Relaxed structures from a DFT study of Te on As's site at the As core of the 90° Shockley partial in GaAs (F-43m)

They can include metastable forms and reference structures, such as a clean host or a free molecule. Learned potentials proposed many of the starting structures, and made any amorphous part.

The defect in the dipole's cell (As287Ga288Te, net moment 1 μB), relaxed in r2SCAN:
576
Lattice="19.6274 -19.6999 0.0151 21.968 19.6999 -0.0305 0 0 16.0337" pbc="T T T"
Ga 22.724 -15.996 0.01
As 15.686 -13.529 0.01
As 22.625 -13.539 0.009
Ga 18.007 -12.708 0.012
As 10.98 -10.252 0.02
As 17.97 -10.249 0.01
As 24.879 -10.236 0.004
Ga 20.29 -9.436 0.009
As 20.319 -6.979 0.012
As 27.201 -6.991 0.006
Ga 22.634 -6.159 0.009
Ga 29.505 -6.204 0.023
Ga 8.595 -6.112 0.017
Ga 15.701 -6.14 0.003
As 29.556 -3.754 0.021
As 8.502 -3.657 0.017
As 15.825 -3.685 0
As 22.745 -3.702 0.014
Ga 3.811 -2.864 0.011
Ga 18.183 -2.872 0.007
Ga 25.059 -2.876 0.006
As 18.517 -0.427 0.007
As 25.382 -0.428 0
Ga 1.111 0.417 0.018
Ga 20.834 0.417 -0.002
As 28.155 2.826 0.028
As 35.464 2.826 0.009
As 21.121 2.868 0.008
As 14.354 2.999 -0.006
Ga 16.635 3.749 0.004
Ga 23.443 3.709 0.022
Ga 37.77 3.714 -0.012
As 30.601 6.096 0.032
As 16.707 6.183 0.007
As 23.574 6.165 0.006
Ga 18.998 6.991 0.002
Ga 25.897 6.999 0.024
Ga 32.942 6.958 -0.004
As 12.131 9.411 -0.013
As 19.02 9.437 0.001
As 25.941 9.453 0.004
Ga 14.427 10.205 0.023
Ga 21.315 10.267 -0.005
Ga 28.271 10.266 0.011
As 21.279 12.721 -0.014
As 28.246 12.728 -0.008
Ga 16.687 13.463 -0.013
Ga 23.58 13.546 -0.015
As 23.474 16 -0.026
Ga 18.854 16.797 -0.023
As 3.451 -0.414 0.076
Ga 7.907 0.398 0.058
Ga 30.566 3.608 0.085
As 14.404 12.643 0.06
Ga 31.863 -3.018 0.187
Ga 13.881 0.617 0.273
As 32.409 -0.624 0.66
Ga 11.638 0.609 1.306
As 34.702 -0.613 1.723
Ga 12.177 -6.049 1.944
As 12.237 -3.568 1.854
As 28.74 -0.467 1.948
As 10.965 2.931 1.897
Ga 8.703 7.01 1.948
As 16.991 -16.815 2.01
Ga 19.294 -15.983 2.015
As 19.174 -13.531 2.012
As 26.046 -13.506 1.99
Ga 14.474 -12.743 2.014
Ga 21.48 -12.714 2.011
As 14.466 -10.262 2.009
As 21.441 -10.26 2.01
As 28.306 -10.259 1.992
Ga 30.615 -9.511 2.004
Ga 9.816 -9.386 2.028
Ga 16.802 -9.433 2.016
Ga 23.743 -9.433 2.011
As 30.606 -7.085 2.01
As 16.836 -6.966 2.022
As 23.768 -6.982 2.011
As 9.827 -6.896 2.016
Ga 19.173 -6.156 2.018
Ga 26.073 -6.174 2.007
As 5.025 -3.667 2.024
As 19.293 -3.696 2.026
As 26.161 -3.719 2.006
Ga 35.102 -3.029 1.993
Ga 21.627 -2.864 2.016
Ga 28.465 -2.928 2.015
Ga 14.679 -2.81 1.984
As 21.913 -0.412 2.019
Ga 17.489 0.408 2.04
Ga 24.246 0.428 1.988
Ga 39.293 0.433 1.971
As 4.239 2.872 1.998
As 17.706 2.865 2.01
As 24.614 2.873 2.01
Ga 34.154 3.574 1.999
Ga 20.004 3.698 2.016
Ga 26.987 3.679 2.03
Ga 6.492 3.753 1.961
Ga 13.207 3.819 1.971
As 27.078 6.148 2.013
As 34.101 6.074 1.992
As 13.267 6.237 2.003
As 20.121 6.153 2.007
Ga 29.429 6.946 2.04
Ga 15.57 6.982 2.011
Ga 22.426 6.991 2.01
As 15.58 9.417 2.022
As 22.467 9.448 2.002
As 29.461 9.433 2.012
Ga 17.867 10.239 2.006
Ga 24.779 10.282 2.006
As 17.832 12.686 2.001
As 24.758 12.739 1.995
Ga 20.115 13.523 1.993
Ga 27.078 13.573 1.999
As 20.01 15.975 1.978
Ga 22.288 16.817 1.977
As 21.972 19.274 1.985
Ga 32.889 -6.302 2.104
Ga 7.345 -2.789 2.063
As 15.201 -0.401 2.065
Ga 4.651 0.424 2.064
As 31.701 2.761 2.125
As 32.852 -3.87 2.212
As 7.033 -0.337 2.204
Ga 31.002 0.382 2.396
As 11.749 -0.361 3.635
Ga 11.189 -2.749 3.914
As 38.086 -0.428 3.903
Ga 27.637 0.391 3.924
Ga 35.703 0.412 3.85
Ga 9.855 3.801 3.927
As 9.845 6.232 3.944
As 20.446 -16.823 4.016
Ga 22.736 -15.994 4.021
As 15.679 -13.542 4.012
As 22.621 -13.544 4.016
Ga 18.003 -12.717 4.014
Ga 24.912 -12.722 4.01
As 10.981 -10.26 4.024
As 17.972 -10.259 4.014
As 24.866 -10.276 4.011
Ga 27.161 -9.479 4.001
Ga 13.305 -9.386 4.005
Ga 20.292 -9.441 4.014
As 20.326 -6.985 4.015
As 27.157 -7.046 4.01
As 13.321 -6.898 3.984
Ga 29.466 -6.336 4.012
Ga 22.64 -6.157 4.013
Ga 15.678 -6.11 4.024
Ga 8.672 -5.998 4.026
As 29.454 -3.921 4.001
As 36.238 -3.767 4.014
As 22.755 -3.701 4.013
As 15.771 -3.644 4.036
As 8.698 -3.492 4.031
Ga 3.787 -2.876 4.017
Ga 18.151 -2.852 4.028
Ga 25.069 -2.879 4.007
As 3.449 -0.422 4.018
As 25.331 -0.423 3.995
Ga 1.135 0.422 3.995
As 28.143 2.821 4.033
As 14.276 2.868 3.96
As 21.139 2.872 4.016
As 35.418 2.856 3.984
As 7.572 2.998 3.991
Ga 16.57 3.68 4.006
Ga 23.468 3.71 4.01
Ga 37.757 3.7 3.972
As 16.677 6.134 4.012
As 23.587 6.171 4.009
Ga 32.94 6.947 4.004
Ga 12.135 7.014 4.005
Ga 18.973 6.961 4.009
Ga 25.915 6.999 4.009
As 12.129 9.44 4.011
As 19.008 9.413 4.006
As 25.965 9.467 4.004
Ga 14.437 10.192 4.033
Ga 21.303 10.253 4.005
Ga 28.297 10.307 4.007
As 21.271 12.707 3.997
As 28.305 12.789 3.997
Ga 16.687 13.482 4.01
Ga 23.57 13.538 3.995
As 23.458 15.99 3.984
Ga 18.853 16.819 3.971
As 18.495 -0.408 4.093
Ga 14.046 0.395 4.052
Ga 20.833 0.421 4.052
Ga 30.566 3.608 4.12
As 30.595 6.096 4.066
As 14.423 12.62 4.066
Ga 31.667 -3.048 4.216
Ga 8.069 0.61 4.29
As 31.146 -0.641 4.727
Ga 10.306 0.6 5.33
As 28.859 -0.623 5.781
As 34.795 -0.478 5.897
Ga 39.254 0.419 5.921
As 10.936 2.923 5.909
As 16.966 -16.824 6.008
Ga 19.277 -15.996 6.016
As 19.164 -13.54 6.021
As 26.044 -13.504 6.028
Ga 14.513 -12.699 6.016
Ga 21.473 -12.723 6.021
As 21.433 -10.267 6.021
As 28.309 -10.261 6.006
As 14.486 -10.232 6.005
Ga 30.61 -9.487 6.031
Ga 9.818 -9.389 6.027
Ga 16.819 -9.422 6.016
Ga 23.735 -9.444 6.014
As 30.604 -7.058 6.037
As 16.854 -6.964 6.013
As 23.756 -6.994 6.019
As 9.826 -6.899 6.028
Ga 19.188 -6.153 6.018
Ga 26.062 -6.204 6.017
Ga 12.174 -6.05 6.008
As 26.128 -3.757 6.018
As 5 -3.698 6.013
As 19.314 -3.698 6.017
As 12.224 -3.565 6.007
Ga 28.43 -3.03 5.991
Ga 21.65 -2.867 6.02
Ga 35.081 -2.944 5.999
Ga 7.306 -2.81 6.014
As 21.976 -0.418 6.031
Ga 24.294 0.434 6.015
As 4.235 2.877 6.014
As 17.682 2.863 6.018
As 24.61 2.882 6.017
Ga 13.226 3.713 5.975
Ga 19.995 3.69 6.01
Ga 26.967 3.699 5.992
Ga 34.237 3.69 6.025
Ga 6.499 3.756 6.021
As 20.114 6.148 6.014
As 13.253 6.162 5.995
As 27.073 6.162 6.015
As 34.158 6.154 6.004
Ga 8.709 7.001 5.966
Ga 15.551 6.954 6.017
Ga 22.423 6.983 6.008
Ga 29.416 6.98 6.036
As 15.574 9.393 6.031
As 22.464 9.439 6.008
As 29.455 9.455 6.018
Ga 17.865 10.221 6.009
Ga 24.776 10.268 6.003
As 17.839 12.666 6.002
As 24.748 12.723 5.997
Ga 20.115 13.53 5.997
Ga 27.065 13.549 5.995
As 20.01 15.988 5.979
Ga 22.29 16.828 5.985
As 21.979 19.287 5.962
Ga 32.9 -6.296 6.078
As 32.87 -3.863 6.141
Ga 14.634 -2.781 6.062
As 6.751 -0.401 6.096
Ga 4.473 0.415 6.055
Ga 17.304 0.419 6.086
As 31.91 2.819 6.131
As 14.915 -0.331 6.206
Ga 32.56 0.429 6.399
As 10.197 -0.387 7.639
Ga 10.812 -2.773 7.915
Ga 27.891 0.395 7.938
Ga 35.933 0.382 7.87
Ga 9.87 3.771 7.929
As 20.433 -16.825 8.025
Ga 22.724 -15.996 8.027
As 15.686 -13.529 8.023
As 22.625 -13.539 8.025
Ga 18.008 -12.707 8.027
Ga 24.907 -12.679 8.019
As 10.983 -10.246 8.034
As 17.973 -10.248 8.026
As 24.879 -10.236 8.02
Ga 13.319 -9.411 8.013
Ga 20.293 -9.433 8.026
Ga 27.183 -9.438 8.009
As 20.326 -6.975 8.028
As 27.202 -6.991 8.022
As 13.355 -6.939 7.991
Ga 22.644 -6.154 8.026
Ga 29.51 -6.21 8.038
Ga 8.595 -6.112 8.033
Ga 15.704 -6.138 8.02
As 29.566 -3.756 8.028
As 36.236 -3.796 7.984
As 8.502 -3.657 8.034
As 15.828 -3.683 8.016
As 22.765 -3.694 8.027
Ga 3.81 -2.864 8.029
Ga 18.187 -2.869 8.024
Ga 25.089 -2.876 8.025
As 18.525 -0.425 8.025
As 25.501 -0.429 7.952
As 38.232 -0.437 7.957
Ga 1.109 0.417 8.035
Ga 20.845 0.417 8.013
As 28.197 2.844 7.958
As 35.461 2.825 8
As 7.628 2.878 8.001
As 21.122 2.869 8.017
As 14.353 3 8.012
Ga 23.444 3.711 8.003
Ga 37.768 3.713 7.995
Ga 16.633 3.752 8.023
As 30.608 6.117 8.029
As 9.838 6.205 7.966
As 16.705 6.186 8.025
As 23.574 6.166 8.017
Ga 12.135 6.981 7.997
Ga 18.996 6.994 8.017
Ga 25.899 6.996 8.007
Ga 32.951 6.967 8.009
As 12.13 9.412 8.009
As 19.019 9.439 8.019
As 25.942 9.451 8.012
Ga 14.43 10.193 8.034
Ga 21.314 10.269 8.01
Ga 28.271 10.266 8.022
As 21.278 12.722 8.004
As 28.246 12.728 8.009
Ga 16.688 13.462 7.998
Ga 23.58 13.547 8.003
As 23.474 16.001 7.991
Ga 18.854 16.798 7.985
As 3.45 -0.414 8.094
Ga 7.907 0.398 8.076
Ga 30.602 3.64 8.082
As 14.41 12.627 8.064
Ga 31.878 -3.029 8.199
Ga 13.877 0.619 8.293
As 32.446 -0.634 8.655
Ga 11.636 0.61 9.325
As 34.721 -0.621 9.74
As 12.238 -3.566 9.87
As 10.965 2.931 9.916
Ga 26.912 3.725 9.86
As 16.986 -16.816 10.022
Ga 19.29 -15.984 10.03
As 19.174 -13.531 10.029
As 26.045 -13.505 10.008
Ga 14.485 -12.735 10.029
Ga 21.48 -12.713 10.028
As 14.473 -10.255 10.025
As 21.443 -10.259 10.027
As 28.304 -10.256 10.011
Ga 30.611 -9.502 10.024
Ga 9.821 -9.382 10.042
Ga 16.808 -9.429 10.032
Ga 23.745 -9.431 10.028
As 30.602 -7.075 10.036
As 16.842 -6.962 10.038
As 23.773 -6.979 10.029
As 9.828 -6.893 10.032
Ga 19.179 -6.152 10.033
Ga 26.08 -6.171 10.027
Ga 12.179 -6.046 9.96
As 5.024 -3.669 10.042
As 19.304 -3.692 10.04
As 26.181 -3.714 10.031
Ga 35.118 -3.039 10.003
Ga 21.642 -2.863 10.028
Ga 28.5 -2.945 10.043
Ga 14.681 -2.808 9.999
As 28.837 -0.484 9.991
As 21.966 -0.412 10.014
Ga 24.328 0.407 9.962
Ga 39.279 0.431 9.98
As 4.238 2.872 10.016
As 17.709 2.868 10.026
As 24.595 2.866 10.004
Ga 34.194 3.585 10.002
Ga 20.009 3.701 10.027
Ga 6.491 3.754 9.979
Ga 13.206 3.82 9.989
As 34.116 6.085 10.004
As 13.267 6.238 10.022
As 20.121 6.155 10.023
As 27.082 6.169 10.011
Ga 8.702 7.012 9.966
Ga 15.57 6.984 10.03
Ga 22.424 6.993 10.019
Ga 29.448 6.95 10.038
As 15.578 9.418 10.041
As 22.467 9.449 10.018
As 29.463 9.436 10.028
Ga 17.866 10.241 10.023
Ga 24.78 10.277 10.018
As 17.83 12.688 10.017
As 24.758 12.736 10.011
Ga 20.113 13.525 10.009
Ga 27.077 13.572 10.016
As 20.006 15.977 9.993
Ga 22.284 16.818 9.993
As 21.963 19.274 9.998
Ga 32.898 -6.328 10.107
Ga 7.344 -2.79 10.081
As 15.203 -0.399 10.08
Ga 4.649 0.424 10.082
Ga 17.491 0.41 10.054
As 31.761 2.774 10.101
As 32.882 -3.91 10.199
As 7.031 -0.338 10.221
Ga 31.128 0.384 10.417
As 11.75 -0.361 11.652
Ga 11.189 -2.75 11.931
As 38.087 -0.429 11.922
Ga 35.704 0.407 11.878
Ga 9.855 3.803 11.944
As 20.442 -16.823 12.033
Ga 22.734 -15.993 12.038
As 15.681 -13.542 12.03
As 22.622 -13.542 12.033
Ga 18.004 -12.718 12.031
Ga 24.913 -12.718 12.027
As 17.973 -10.259 12.031
As 24.87 -10.27 12.029
As 10.993 -10.241 12.041
Ga 27.165 -9.467 12.02
Ga 13.317 -9.375 12.021
Ga 20.292 -9.443 12.031
As 20.325 -6.987 12.032
As 27.166 -7.032 12.032
As 13.326 -6.89 12
Ga 29.469 -6.291 12.039
Ga 22.638 -6.163 12.032
Ga 15.683 -6.105 12.04
Ga 8.673 -5.999 12.043
As 36.238 -3.769 12.035
As 22.75 -3.71 12.03
As 8.698 -3.493 12.048
Ga 3.784 -2.876 12.033
Ga 25.065 -2.905 12.036
Ga 18.157 -2.85 12.039
As 25.318 -0.452 12.016
As 3.444 -0.422 12.033
Ga 27.674 0.128 12.038
Ga 1.128 0.422 12.009
Ga 20.856 0.418 12.046
As 14.279 2.869 11.977
As 21.145 2.87 12.027
As 35.424 2.854 12.004
As 7.572 2.998 12.008
Ga 16.573 3.683 12.023
Ga 23.47 3.715 12.024
Ga 37.76 3.698 11.991
As 16.677 6.137 12.031
As 9.844 6.234 11.962
As 23.583 6.171 12.022
Ga 12.134 7.018 12.023
Ga 18.974 6.963 12.026
Ga 25.907 6.994 12.022
Ga 32.976 6.976 12.021
As 12.127 9.444 12.029
As 19.007 9.414 12.023
As 25.967 9.461 12.018
Ga 21.302 10.253 12.022
Ga 28.299 10.303 12.025
As 21.269 12.707 12.013
As 28.305 12.786 12.014
Ga 16.685 13.481 12.028
Ga 23.569 13.535 12.011
As 23.455 15.988 12
Ga 18.852 16.817 11.989
As 29.492 -3.874 12.052
As 15.775 -3.64 12.05
As 18.511 -0.406 12.097
Ga 14.047 0.395 12.067
Te 28.184 2.819 12.056
As 30.625 6.145 12.084
Ga 14.437 10.194 12.054
As 14.42 12.621 12.087
Ga 31.744 -3.039 12.187
Ga 30.835 3.694 12.15
Ga 8.069 0.61 12.307
As 31.334 -0.667 12.603
Ga 10.306 0.6 13.347
As 34.846 -0.48 13.949
Ga 39.253 0.418 13.942
As 10.937 2.923 13.925
As 16.963 -16.825 14.03
Ga 19.276 -15.996 14.035
As 19.164 -13.54 14.039
As 26.045 -13.503 14.044
Ga 14.519 -12.698 14.035
Ga 21.473 -12.722 14.039
As 21.434 -10.266 14.038
As 28.309 -10.257 14.023
As 14.488 -10.231 14.023
Ga 30.609 -9.477 14.048
Ga 9.82 -9.387 14.048
Ga 16.82 -9.422 14.034
Ga 23.736 -9.44 14.032
As 16.853 -6.964 14.03
As 23.759 -6.99 14.038
As 9.827 -6.898 14.045
Ga 19.186 -6.154 14.035
Ga 26.064 -6.187 14.038
Ga 12.175 -6.05 14.026
As 4.999 -3.699 14.029
As 19.308 -3.699 14.032
As 26.148 -3.742 14.047
As 12.226 -3.564 14.024
Ga 21.643 -2.871 14.036
Ga 28.442 -2.94 14.035
Ga 35.088 -2.947 14.028
Ga 7.305 -2.81 14.03
As 28.927 -0.556 13.977
As 21.96 -0.42 14.042
Ga 24.277 0.416 14.047
As 4.234 2.877 14.03
As 17.688 2.863 14.033
As 24.579 2.875 14.046
Ga 13.227 3.713 13.99
Ga 20.002 3.687 14.028
Ga 6.498 3.757 14.037
As 20.116 6.146 14.03
As 13.254 6.162 14.01
As 27.068 6.196 14.045
As 34.165 6.154 14.027
Ga 8.709 7.004 13.983
Ga 15.551 6.957 14.036
Ga 22.424 6.98 14.031
As 22.464 9.437 14.024
As 29.457 9.452 14.038
Ga 17.864 10.222 14.027
Ga 24.777 10.262 14.022
As 17.837 12.667 14.021
As 24.749 12.719 14.013
Ga 20.113 13.53 14.015
Ga 27.065 13.548 14.012
As 20.006 15.988 14
Ga 22.288 16.827 14.003
As 21.979 19.287 13.98
As 30.604 -7.048 14.056
Ga 32.9 -6.284 14.102
Ga 14.637 -2.781 14.077
As 6.75 -0.401 14.111
Ga 4.471 0.415 14.07
Ga 17.313 0.418 14.094
Ga 34.267 3.69 14.06
Ga 29.43 6.977 14.078
As 15.572 9.399 14.054
As 32.873 -3.854 14.164
As 14.922 -0.331 14.218
As 31.949 2.802 14.194
Ga 26.881 3.764 14.204
Ga 32.593 0.391 14.374
As 10.197 -0.387 15.655
Ga 10.813 -2.773 15.931
Ga 27.737 0.377 15.931
Ga 35.957 0.39 15.913
Ga 9.87 3.771 15.944
As 20.433 -16.825 16.042
Ga 24.907 -12.679 16.036
Ga 13.315 -9.415 16.031
Ga 27.182 -9.437 16.026
As 13.352 -6.943 16.008
As 36.234 -3.796 16.015
As 38.247 -0.438 15.989
As 7.628 2.879 16.016
As 9.839 6.205 15.981
Ga 12.136 6.98 16.011
